Relaxed structures: amorphous SiO2/HfO2 with an oxide layer of 75% Ti and 25% Cs

Each slab has the added oxide between SiO2 below and HfO2 above. Learned potentials melted, quenched and relaxed it. DFT then relaxed only its middle, for up to 12 steps.

A slab (Cs2Hf24O109Si24Ti6), relaxed in r2SCAN:
165
Lattice="10.5 0 0 0 10.5 0 0 0 29" pbc="T T F"
O 5.545 3.432 5.231
O 0.218 3.483 5.226
O 7.656 1.917 5.3
O 2.867 2.865 5.265
O 0.972 0.906 5.363
O 0.403 8.743 5.42
O 8.999 10.304 5.42
O 10.279 6.094 5.537
O 8.203 4.44 5.636
Si 1.363 2.436 5.753
Si 7.058 3.302 5.848
O 2.228 7.192 5.949
Si 0.024 10.211 5.941
Si 9.795 4.607 5.987
Si 4.264 2.882 6.111
Si 7.805 0.562 6.165
Si 0.621 7.326 6.16
O 6.435 10.212 6.16
O 4.045 9.175 6.41
O 4.459 1.349 6.639
Si 5.028 10.358 6.943
Si 3.308 7.849 6.958
O 4.31 6.599 7.248
O 1.403 2.57 7.375
O 6.815 3.069 7.419
O 4.238 3.925 7.368
O 10.083 4.404 7.598
O 0.079 10.281 7.579
O 8.265 0.832 7.71
O 0.199 7.421 7.745
O 2.075 5.135 7.78
Si 3.682 5.298 8.002
Si 1.043 3.939 8.175
O 2.537 8.238 8.347
O 5.268 10.115 8.522
Si 9.358 0.05 8.631
Si 1.184 7.63 9.04
Si 6.548 3.045 9.064
O 8.46 9.464 9.374
O 4.133 5.441 9.533
O 5.011 2.593 9.56
O 7.106 4.478 9.632
O 10.043 1.142 9.717
O 1.072 3.447 9.696
O 7.375 1.954 9.962
Si 4.804 9.463 9.95
O 9.28 6.111 10.082
O 1.885 6.551 10.063
O 0.235 8.343 10.163
O 4.118 8.031 10.285
O 3.859 0.166 10.484
Si 0.006 2.509 10.521
Si 3.461 6.552 10.504
Si 8.348 4.863 10.643
Si 4.428 1.678 10.809
O 9.302 3.556 10.756
O 6.179 9.282 10.771
Si 7.761 9.45 10.836
Si 9.76 7.343 11.047
O 8.439 8.19 11.534
Si 7.228 1.66 11.572
O 3.251 2.346 11.636
O 8.062 0.261 11.743
O 5.653 1.37 11.815
O 0.703 2.14 11.954
O 3.683 6.083 12
O 7.776 5.426 12.05
O 10.247 6.892 12.509
O 7.663 2.732 12.659
Si 2.094 2.515 12.775
O 2.248 4.096 13.107
Si 3.525 5.093 13.282
Ti 8.639 6.354 13.419
O 4.931 4.359 13.722
Cs 4.507 9.266 13.872
Cs 10.08 10.1 13.852
O 2.209 1.586 14.115
Ti 6.781 3.315 14.227
O 7.591 7.539 14.287
O 9.26 5.043 14.42
O 3.318 6.047 14.56
O 5.838 1.943 14.657
O 6.729 4.744 15.539
O 8.082 2.711 15.59
O 7.632 9.981 15.693
Hf 4.711 5.225 15.763
Ti 1.959 1.708 16.079
O 1.143 3.248 16.075
Hf 6.758 1.126 16.299
Hf 8.751 4.578 16.29
Hf 7.317 8.081 16.278
O 5.01 0.153 16.413
O 0.623 0.544 16.446
O 8.831 6.772 16.444
O 5.558 6.946 16.395
O 3.79 3.541 16.528
Ti 1.811 4.654 17.218
O 3.23 5.926 17.233
O 0.045 5.236 17.353
O 2.925 1.322 17.837
O 8.081 1.196 17.917
O 8.607 8.588 18.041
O 6.003 8.732 17.978
O 8.102 5.135 18.134
O 3.343 8.707 18.094
Hf 9.958 0.357 18.19
O 5.658 1.934 18.267
Ti 9.578 6.774 18.251
Hf 4.585 7.047 18.345
Hf 4.564 10.361 18.31
Ti 4.28 3.281 18.37
O 2.137 3.713 18.628
O 5.329 4.791 18.575
O 0.129 2.024 18.835
O 0.638 7.507 18.75
O 0.958 10.231 19.351
Hf 1.944 1.633 19.636
Hf 7.304 8.67 19.628
Hf 7.212 1.459 19.732
O 6.14 6.986 19.718
Hf 2.077 8.546 19.695
Hf 7.075 5.184 19.787
O 6.062 10.312 19.797
O 8.66 6.801 19.986
O 3.409 6.992 20.015
O 8.669 10.404 20.02
O 3.742 2.863 20.058
O 7.749 3.319 20.149
O 3.322 10.4 20.059
O 5.246 1.578 21.654
O 10.497 1.579 21.656
O 5.249 5.081 21.657
O 10.499 5.08 21.657
O 5.248 8.579 21.657
O 10.498 8.579 21.656
O 7.97 1.577 21.85
O 2.719 1.577 21.851
O 2.719 5.075 21.852
O 7.97 5.076 21.852
O 2.72 8.575 21.852
O 7.97 8.576 21.852
Hf 3.833 3.326 22.139
Hf 9.085 3.326 22.14
Hf 3.834 6.826 22.141
Hf 9.084 6.827 22.14
Hf 3.833 10.326 22.139
Hf 9.083 10.326 22.139
Hf 1.248 1.575 23.24
Hf 6.497 1.575 23.24
Hf 1.248 5.074 23.242
Hf 6.498 5.074 23.241
Hf 1.248 8.573 23.241
Hf 6.498 8.574 23.24
O 5.202 3.329 23.612
O 10.451 3.329 23.614
O 5.201 6.829 23.615
O 10.451 6.83 23.616
O 5.201 10.33 23.613
O 10.452 10.328 23.613
O 2.394 3.325 23.665
O 7.644 3.324 23.664
O 2.392 6.822 23.664
O 7.642 6.824 23.664
O 2.393 10.324 23.662
O 7.643 10.324 23.663

A slab (Cs2Hf24O109Si24Ti6), relaxed in r2SCAN:
165
Lattice="10.5 0 0 0 10.5 0 0 0 29" pbc="T T F"
O 1.528 5.65 5.1
O 10.086 7.745 5.199
O 4.692 8.739 5.241
O 2.846 0.21 5.349
O 2.357 2.89 5.301
O 7.409 8.107 5.288
O 0.362 1.265 5.375
O 3.949 4.829 5.725
O 2.122 8.178 5.72
Si 0.961 7.053 5.781
O 8.904 10.155 5.769
Si 1.901 1.433 5.863
Si 2.369 4.428 5.855
Si 8.849 8.543 5.92
Si 3.306 9.261 5.947
O 8.444 2.309 6.001
O 6.804 4.389 6.013
Si 5.981 8.136 6.051
Si 9.491 1.085 6.221
Si 5.364 5.053 6.495
O 5.612 6.641 6.534
Si 8.04 3.655 6.824
O 9.398 4.539 7.076
O 1.598 4.3 7.31
O 0.579 6.617 7.299
O 6.166 9.104 7.359
O 1.927 1.31 7.496
O 8.875 8.168 7.495
O 3.611 9.394 7.547
O 9.86 1.13 7.808
Si 0.256 5.11 7.814
O 5.057 4.369 7.926
O 7.438 3.297 8.301
Si 4.966 9.235 8.438
Si 0.757 1.27 8.612
Si 6.082 3.837 9.057
Si 8.735 8.425 9.055
O 4.747 7.913 9.315
O 5.103 0.03 9.427
O 0.065 4.893 9.434
O 1.07 10.336 9.401
O 0.869 2.482 9.579
O 5.235 2.655 9.726
O 10.174 8.129 9.666
O 7.496 8.778 9.847
O 6.396 5.043 10.116
O 2.209 7.857 10.103
Si 0.981 8.941 10.198
Si 5.481 1.236 10.444
Si 0.021 3.548 10.453
O 8.972 3.018 10.56
Si 3.774 7.76 10.578
O 7.015 1.238 10.882
O 4.358 6.41 11.276
O 9.344 0.523 11.377
Si 8.37 1.835 11.5
Si 5.888 5.798 11.462
O 3.848 8.952 11.668
O 4.602 1.259 11.809
O 0.697 9.178 11.779
O 0.678 3.556 11.886
O 7.002 6.883 11.967
Si 9.948 9.991 12.462
O 5.683 4.677 12.599
Cs 1.227 6.122 12.863
O 8.847 8.837 12.893
O 8.182 2.368 13.017
Si 7.468 7.958 13.129
O 6.249 9.046 13.244
Si 4.146 1.693 13.302
O 2.712 2.4 13.273
Ti 4.445 9.114 13.347
O 0.122 0.464 13.565
Ti 0.958 2.174 13.74
O 4.082 0.257 14.099
O 5.184 2.678 14.128
Si 5.681 4.25 14.148
O 10.407 3.619 14.24
O 3.909 7.677 14.28
O 7.559 7.177 14.537
Ti 8.746 3.161 14.667
O 7.174 4.381 14.805
O 4.776 5.222 15.071
O 8.9 1.633 15.55
O 1.23 1.731 15.508
O 10.039 6.507 15.541
Cs 6.61 0.221 15.587
Ti 4.044 6.73 15.875
Hf 8.183 6.017 16.049
Ti 10.359 0.84 16.409
O 9.042 4.156 16.414
O 2.541 8.042 16.455
O 9.729 9.659 16.495
O 2.704 5.544 16.732
Hf 0.982 6.659 16.816
O 5.359 7.554 16.847
O 8.329 7.288 17.692
O 1.204 0.186 17.867
O 0.544 5.084 17.928
O 9.759 1.7 18.01
O 7.324 5.018 17.978
Hf 2.41 9.107 18.14
O 4.237 10.165 18.054
O 0.699 7.986 18.316
O 7.421 9.895 18.268
Hf 9.456 3.758 18.378
O 4.466 4.562 18.362
Hf 5.683 8.755 18.446
Hf 9.342 8.928 18.391
Hf 2.296 4.12 18.454
Ti 6.174 3.821 18.767
O 5.677 1.975 18.922
O 2.836 2.221 19.001
O 3.701 7.824 19.084
O 7.846 2.822 19.296
O 0.658 3.15 19.402
Hf 0.765 1.194 19.562
Hf 4.132 0.92 19.679
Hf 7.537 0.908 19.675
Hf 7.957 6.401 19.709
O 6.089 7.33 19.731
Hf 4.355 6.11 19.782
O 9.46 0.062 19.99
O 9.216 4.922 20.09
O 2.604 5.098 20.108
O 9.058 7.923 20.072
O 2.385 10.281 20.117
O 5.857 10.221 20.211
O 6.049 4.854 20.262
O 0.674 0.96 21.833
O 4.175 0.959 21.835
O 7.677 0.962 21.834
O 0.677 6.209 21.832
O 4.176 6.209 21.83
O 7.675 6.211 21.832
O 0.679 3.683 22.029
O 4.178 3.682 22.03
O 7.677 3.684 22.028
O 0.682 8.934 22.03
O 4.178 8.932 22.03
O 7.678 8.934 22.029
Hf 2.428 4.797 22.317
Hf 5.928 4.798 22.316
Hf 9.428 4.798 22.315
Hf 2.43 10.048 22.32
Hf 5.928 10.048 22.319
Hf 9.43 10.047 22.317
Hf 0.678 2.211 23.418
Hf 4.178 2.212 23.419
Hf 7.678 2.212 23.418
Hf 0.679 7.461 23.417
Hf 4.178 7.46 23.417
Hf 7.677 7.462 23.417
O 2.426 0.92 23.789
O 5.928 0.919 23.789
O 9.428 0.915 23.79
O 2.428 3.36 23.847
O 5.928 3.36 23.844
O 9.428 3.357 23.84
O 2.43 6.169 23.787
O 5.926 6.168 23.787
O 9.427 6.166 23.787
O 2.429 8.61 23.849
O 5.928 8.609 23.845
O 9.428 8.606 23.84

A slab (Cs2Hf24O109Si24Ti6), relaxed in r2SCAN:
165
Lattice="10.5 0 0 0 10.5 0 0 0 29" pbc="T T F"
O 2.196 9.582 5.076
O 3.457 1.497 5.215
O 4.907 9.695 5.234
O 2.229 6.995 5.361
O 3.56 4.339 5.458
O 10.252 8.343 5.591
Si 3.481 10.419 5.646
Si 1.383 8.343 5.794
O 7.583 8.795 5.846
Si 3.714 2.834 6.145
Si 2.72 5.62 6.124
Si 6.082 9.27 6.311
O 9.355 0.16 6.431
O 10.402 2.577 6.355
O 1.267 4.969 6.445
Si 9.071 9.065 6.502
O 5.261 2.635 6.665
O 6.335 0.138 7.126
Si 0.986 3.529 7.119
Si 9.438 1.567 7.212
O 2.467 2.821 7.242
O 5.471 8.047 7.174
O 3.37 10.364 7.286
O 7.912 2.169 7.364
O 3.667 6.087 7.371
O 1.453 8.596 7.4
Si 6.341 1.71 7.481
O 9.073 8.654 8.09
Si 4.519 7.212 8.183
Si 2.511 9.425 8.304
O 0.241 3.894 8.493
O 10.253 1.353 8.605
O 9.43 6.233 8.831
O 3.45 8.221 8.894
O 5.825 1.772 9.002
O 5.488 6.398 9.149
Si 9.168 7.72 9.391
O 1.77 10.391 9.401
Si 10.079 4.891 9.552
Si 0.555 0.902 9.919
O 7.724 7.678 10.099
O 8.903 4.13 10.346
Si 6.427 6.76 10.408
O 10.3 8.09 10.511
Si 5.901 1.61 10.594
O 0.952 2.253 10.714
O 0.755 4.984 10.698
O 6.382 0.122 11.023
O 10.108 0.082 10.972
O 6.913 2.721 11.064
O 6.778 5.357 11.065
O 4.461 1.929 11.238
O 5.519 7.727 11.301
Si 7.653 4.053 11.357
Si 1.075 3.625 11.592
Si 0.066 9.2 11.693
O 2.639 3.682 11.989
Ti 5.798 9.309 12.15
O 1.59 9.439 12.162
Si 3.658 2.514 12.521
Cs 3.302 6.425 12.48
O 4.087 9.599 12.47
O 0.165 3.729 12.939
O 7.981 4.038 12.93
O 2.682 1.292 13.015
O 9.766 8.771 13.053
Si 2.72 10.167 13.122
O 6.746 8.579 13.516
O 4.586 3.225 13.614
O 6.835 1.687 13.853
O 6.175 5.595 13.883
O 8.772 6.445 13.954
O 0.861 6.764 13.968
Ti 9.47 4.617 14.069
Si 9.957 7.566 14.155
Hf 6.369 3.605 14.498
Ti 6.624 7.121 14.601
O 2.503 9.736 14.636
O 5.006 0.003 14.902
Si 6.312 0.896 15.14
Cs 10.446 0.674 15.32
O 8.427 3.623 15.318
O 4.896 7.382 15.406
O 10.456 4.93 15.63
O 2.767 5.303 15.636
O 10.078 7.97 15.722
Ti 1.315 6.411 15.818
O 7.518 10.455 15.758
Hf 3.955 9.159 16.024
O 6.028 2.176 16.149
O 7.5 7.774 16.192
O 5.708 4.664 16.302
O 2.336 7.838 16.324
Ti 4.256 5.783 16.54
Si 7.093 9.239 16.75
Hf 9.267 4.038 17.162
O 5.613 9.447 17.257
O 8.604 5.803 17.617
O 0.779 6.587 17.758
Hf 9.457 7.698 17.766
O 3.176 9.706 17.827
Hf 5.609 3.078 18.019
O 3.999 6.991 17.958
O 8.114 9.336 18.025
O 3.892 1.846 18.105
O 0.587 4.074 18.088
O 3.913 4.45 18.096
O 0.579 1.483 18.204
O 7.602 3.611 18.216
O 0.526 8.99 18.266
Ti 2.211 8.005 18.386
Hf 2.141 2.767 18.66
O 6.187 1.349 19.063
Hf 4.028 0.197 19.433
Hf 7.682 5.361 19.542
O 6.104 6.569 19.502
Hf 0.692 0.048 19.577
Hf 0.552 5.502 19.625
Hf 4.303 5.763 19.658
O 9.362 6.881 19.654
Hf 7.353 10.401 19.666
O 2.306 6.731 19.775
O 2.368 1.331 20.028
O 5.726 4.114 19.978
O 2.41 9.327 20.033
O 2.196 4.144 20.121
O 9.397 4.296 20.128
O 5.681 9.468 20.101
O 9.326 9.984 20.131
O 0.57 0.138 21.721
O 4.067 0.137 21.72
O 7.569 0.137 21.722
O 0.57 5.39 21.738
O 4.069 5.388 21.74
O 7.572 5.39 21.739
O 0.572 2.867 21.929
O 4.074 2.864 21.929
O 7.573 2.866 21.93
O 0.57 8.111 21.921
O 4.072 8.112 21.923
O 7.571 8.111 21.922
Hf 2.323 3.981 22.225
Hf 5.822 3.98 22.226
Hf 9.322 3.982 22.225
Hf 2.321 9.229 22.205
Hf 5.822 9.229 22.205
Hf 9.322 9.227 22.205
Hf 0.572 1.392 23.308
Hf 4.072 1.39 23.308
Hf 7.573 1.392 23.309
Hf 0.571 6.648 23.318
Hf 4.071 6.649 23.319
Hf 7.571 6.648 23.319
O 2.322 0.103 23.673
O 5.82 0.103 23.672
O 9.324 0.101 23.673
O 2.323 2.542 23.744
O 5.824 2.541 23.747
O 9.322 2.54 23.747
O 2.319 5.356 23.694
O 5.821 5.357 23.693
O 9.32 5.356 23.694
O 2.32 7.798 23.738
O 5.821 7.798 23.74
O 9.321 7.797 23.74

A slab (Cs2Hf24O109Si24Ti6), relaxed in r2SCAN:
165
Lattice="10.5 0 0 0 10.5 0 0 0 29" pbc="T T F"
O 2.8 1.732 5.039
O 3.78 4.45 5.132
O 2.109 9.531 5.272
O 5.702 6.305 5.387
O 2.849 6.98 5.464
Si 3.501 2.99 5.821
Si 4.111 5.93 5.783
O 8.087 7.658 5.858
Si 2.239 0.499 5.97
Si 1.842 8.138 6.113
O 0.204 7.961 6.17
O 4.866 2.257 6.311
O 8.111 5.045 6.26
Si 7.133 6.383 6.26
O 0.777 1.049 6.397
O 9.102 10.183 6.375
Si 9.228 8.556 6.627
O 8.94 2.442 6.684
Si 9.775 1.052 6.984
O 2.535 3.349 7.086
O 3.264 0.193 7.251
Si 8.142 3.76 7.285
O 4.159 5.885 7.407
O 6.579 3.515 7.563
O 2.259 8.384 7.682
Si 5.511 2.351 7.786
O 6.653 6.576 7.802
O 4.837 8.443 7.816
Si 3.508 9.333 8.145
O 8.918 8.432 8.218
Si 5.133 6.892 8.25
O 6.283 1.079 8.431
O 9.939 0.973 8.604
Si 2.794 3.078 8.655
O 8.663 4.085 8.796
O 4.367 2.756 8.855
O 1.828 1.926 9.185
O 2.46 4.436 9.499
O 3.491 9.783 9.661
Si 0.404 1.508 9.822
O 5.158 6.643 9.825
Si 8.547 8.57 9.785
Si 6.824 0.809 9.949
O 7.644 9.914 9.986
O 0.976 6.59 10.117
Si 8.682 3.416 10.266
O 7.583 2.18 10.429
O 9.999 8.803 10.424
O 10.137 2.759 10.496
O 7.939 7.27 10.63
Si 1.998 5.441 10.668
O 5.521 0.561 10.917
O 0.77 0.478 10.985
Si 4.284 10.014 11.046
Si 0.416 7.716 11.161
O 8.467 4.673 11.251
O 3.147 6.392 11.277
Si 4.635 6.98 11.316
O 4.78 8.58 11.555
Si 8.529 6.213 11.793
O 1.409 4.617 11.92
O 3.191 0.147 12.045
O 1.504 8.62 11.954
O 9.986 6.841 12.154
Si 1.592 10.249 12.167
O 5.287 6.321 12.623
O 7.869 6.064 13.257
Cs 4.712 2.275 13.547
Si 1.614 4.498 13.537
O 1.114 0.151 13.617
O 1.681 2.927 13.909
O 3.096 5.084 13.9
O 9.309 1.639 14.005
Ti 4.386 6.254 14.263
O 0.558 5.346 14.392
Ti 0.592 1.636 14.698
Ti 7.321 6.002 14.967
O 6.573 7.685 14.989
O 3.827 7.732 15.139
Ti 8.485 2.429 15.386
O 7.332 3.958 15.357
O 5.446 5.388 15.439
Cs 0.928 8.559 15.696
O 10.147 3.139 15.818
Ti 5.269 8.581 15.995
O 4.914 10.28 16.111
O 8.681 6.271 16.214
O 1.093 0.967 16.251
Hf 10.385 5.051 16.273
O 8.17 1.068 16.421
O 4.919 2.365 16.394
Ti 5.725 3.838 16.779
O 1.347 5.637 17.374
O 5.657 7.989 17.675
O 4.12 4.546 17.815
Hf 4.537 0.875 17.899
O 6.929 2.903 17.896
O 2.927 2.127 18.094
O 9.51 4.644 18.093
O 2.921 10.057 18.076
O 6.519 5.388 18.16
O 9.943 10.143 18.195
O 6.444 0.139 18.334
O 10.03 2.159 18.32
Hf 1.211 1.044 18.384
Hf 8.346 6.256 18.431
O 10.229 7.211 18.417
Hf 8.285 1.113 18.462
O 2.823 7.167 18.49
Hf 4.698 6.379 18.603
Si 1.261 6.539 18.846
Hf 3.216 3.55 19.532
O 8.006 7.938 19.459
O 4.926 2.517 19.641
Hf 10.047 3.6 19.742
Hf 6.578 3.758 19.731
Hf 9.938 8.924 19.719
Hf 6.356 9.181 19.716
Hf 2.982 8.934 19.765
O 1.36 2.653 19.895
O 1.216 5.252 19.935
O 8.215 2.571 20.032
O 1.223 7.825 20.064
O 4.797 7.822 20.055
O 1.235 10.357 20.125
O 4.605 10.36 20.081
O 4.739 5.098 20.199
O 8.236 5.203 20.178
O 8.234 10.333 20.181
O 2.981 4.007 21.815
O 6.481 4.006 21.817
O 9.981 4.008 21.819
O 2.982 9.256 21.816
O 6.481 9.256 21.817
O 9.98 9.258 21.815
O 2.981 1.283 22.011
O 6.482 1.284 22.013
O 9.981 1.284 22.012
O 2.981 6.534 22.013
O 6.483 6.533 22.013
O 9.982 6.535 22.009
Hf 1.23 0.171 22.298
Hf 4.731 0.171 22.3
Hf 8.23 0.172 22.3
Hf 1.231 5.421 22.301
Hf 4.731 5.421 22.301
Hf 8.232 5.421 22.3
Hf 2.982 2.757 23.399
Hf 6.481 2.758 23.401
Hf 9.982 2.757 23.401
Hf 2.982 8.007 23.4
Hf 6.483 8.006 23.4
Hf 9.982 8.006 23.399
O 1.23 1.61 23.823
O 4.731 1.611 23.825
O 8.232 1.613 23.825
O 1.234 4.051 23.773
O 4.727 4.052 23.774
O 8.228 4.053 23.775
O 1.23 6.861 23.825
O 4.732 6.861 23.825
O 8.234 6.861 23.825
O 1.229 9.302 23.771
O 4.731 9.301 23.773
O 8.23 9.301 23.773

A slab (Cs2Hf24O109Si24Ti6), relaxed in r2SCAN:
165
Lattice="10.5 0 0 0 10.5 0 0 0 30" pbc="T T F"
O 2.996 5.014 5.404
O 5.246 6.572 5.744
O 5.366 3.873 5.804
Si 4.455 5.193 6.106
O 7.318 8.254 6.339
O 0.257 4.085 6.368
O 7.016 1.911 6.543
Si 1.819 4.564 6.471
O 10.146 8.079 6.693
Si 5.887 7.631 6.829
O 3.101 0.407 6.925
O 2.465 3.141 6.992
Si 5.922 2.995 7.064
O 1.563 6.036 7.135
O 4.772 8.794 7.082
Si 8.675 8.676 7.177
O 8.685 10.321 7.226
O 2.119 8.527 7.511
Si 8.118 1.306 7.577
Si 0.922 7.451 7.574
Si 3.167 1.871 7.673
O 9.255 2.443 7.688
Si 3.418 9.474 7.658
O 4.739 2.2 7.821
Si 10.026 3.853 7.821
O 4.248 5.209 7.764
O 6.521 4.073 8.155
O 9.201 5.213 8.222
O 6.17 6.789 8.202
O 8.483 7.932 8.602
Si 5.619 5.339 8.675
O 7.323 1.287 8.992
O 0.644 3.569 8.975
O 2.486 1.594 9.128
Si 9.276 6.598 9.121
O 0.328 7.123 9.067
O 3.622 9.763 9.26
Si 1.442 2.58 10.038
O 5.484 5.189 10.227
O 5.156 1.173 10.258
Si 6.729 1.42 10.458
O 8.607 6.191 10.575
Si 4.229 10.414 10.575
O 0.502 1.666 10.886
O 2.38 3.665 10.904
O 6.872 2.797 11.304
O 5.197 9.306 11.325
O 7.762 8.424 11.399
O 7.309 0.358 11.565
O 3.141 0.394 11.697
Si 5.026 5.507 11.721
O 0.846 5.837 11.679
O 3.519 6.006 11.714
Cs 0.99 8.587 11.668
Si 2.137 5.001 11.848
Si 7.839 6.872 11.81
Si 6.666 9.438 12.005
O 6.259 6.489 12.24
Si 6.064 2.887 12.719
O 5.179 4.216 12.675
O 5.087 1.627 13.014
Si 3.612 0.958 13.145
Cs 9.952 1.731 13.286
O 8.389 6.765 13.345
O 2.389 4.499 13.405
O 6.561 9.105 13.611
O 2.594 1.941 13.904
O 7.188 2.927 13.89
O 3.734 10.085 14.032
Ti 6.938 6.898 14.503
Si 2.695 3.461 14.55
O 5.07 7.356 14.772
Ti 5.154 9.473 14.903
O 6.74 5.203 15.092
Si 7.481 3.774 15.239
O 4.157 3.621 15.27
O 9.046 3.897 15.498
O 5.806 0.456 15.626
O 1.566 3.644 15.688
O 2.391 7.01 15.98
O 7.46 7.551 16.145
O 8.692 0.362 16.217
Ti 4.092 7.06 16.33
O 6.707 2.999 16.496
O 4.462 8.918 16.639
Hf 0.047 4.091 16.797
Ti 4.885 3.792 16.936
O 0.51 9.417 16.936
Hf 7.054 0.947 17.05
O 4.53 5.53 17.209
O 10.355 2.101 17.321
O 0.011 6.087 17.252
Ti 10.014 0.31 17.495
Hf 1.238 7.695 17.487
O 3.749 2.562 17.673
Si 7.314 7.986 17.691
O 6.786 9.511 17.71
O 8.962 4.183 18.417
O 3.079 8.039 18.504
O 6.008 7.449 18.596
O 8.574 7.666 18.626
Hf 4.75 9.35 18.656
O 8.419 0.89 18.78
O 5.774 0.808 18.888
O 5.588 3.635 18.935
O 0.852 3.988 18.931
O 0.387 0.571 19.242
Hf 9.649 5.971 19.234
Ti 4.288 2.095 19.328
Hf 9.727 2.52 19.34
O 3.398 0.278 19.38
O 0.788 7.331 19.405
O 7.799 5.765 20.265
O 2.851 2.518 20.415
Hf 7.09 0.802 20.509
O 8.042 2.62 20.545
Hf 2.604 7.683 20.501
Hf 1.767 0.658 20.617
Hf 6.582 4.127 20.556
O 2.715 5.745 20.629
Hf 6.603 7.402 20.579
O 4.647 8.559 20.583
Hf 1.634 4.18 20.757
O 7.152 9.349 20.755
O 5.506 2.183 21.014
O 10.418 5.418 21.005
O 0.321 2.322 21.054
O 5.421 5.76 21.052
O 1.597 9.285 21.161
O 3.494 0.517 22.598
O 8.745 0.517 22.587
O 3.495 3.995 22.597
O 8.746 3.994 22.589
O 3.508 7.505 22.593
O 8.759 7.505 22.584
O 0.775 0.507 22.794
O 6.023 0.507 22.793
O 0.776 4 22.794
O 6.024 4.001 22.793
O 0.786 7.504 22.784
O 6.034 7.505 22.781
Hf 4.907 2.254 23.084
Hf 10.159 2.253 23.077
Hf 4.919 5.753 23.075
Hf 10.172 5.752 23.071
Hf 4.919 9.255 23.077
Hf 10.171 9.254 23.069
Hf 2.249 0.505 24.185
Hf 7.502 0.506 24.176
Hf 2.251 4 24.184
Hf 7.502 4 24.177
Hf 2.257 7.503 24.178
Hf 7.509 7.503 24.169
O 3.553 5.753 24.548
O 8.803 5.752 24.539
O 3.553 9.256 24.549
O 8.804 9.257 24.538
O 1.101 2.253 24.607
O 3.545 2.256 24.566
O 6.354 2.255 24.606
O 8.796 2.255 24.557
O 1.112 5.757 24.602
O 6.364 5.758 24.597
O 1.111 9.25 24.6
O 6.365 9.252 24.599
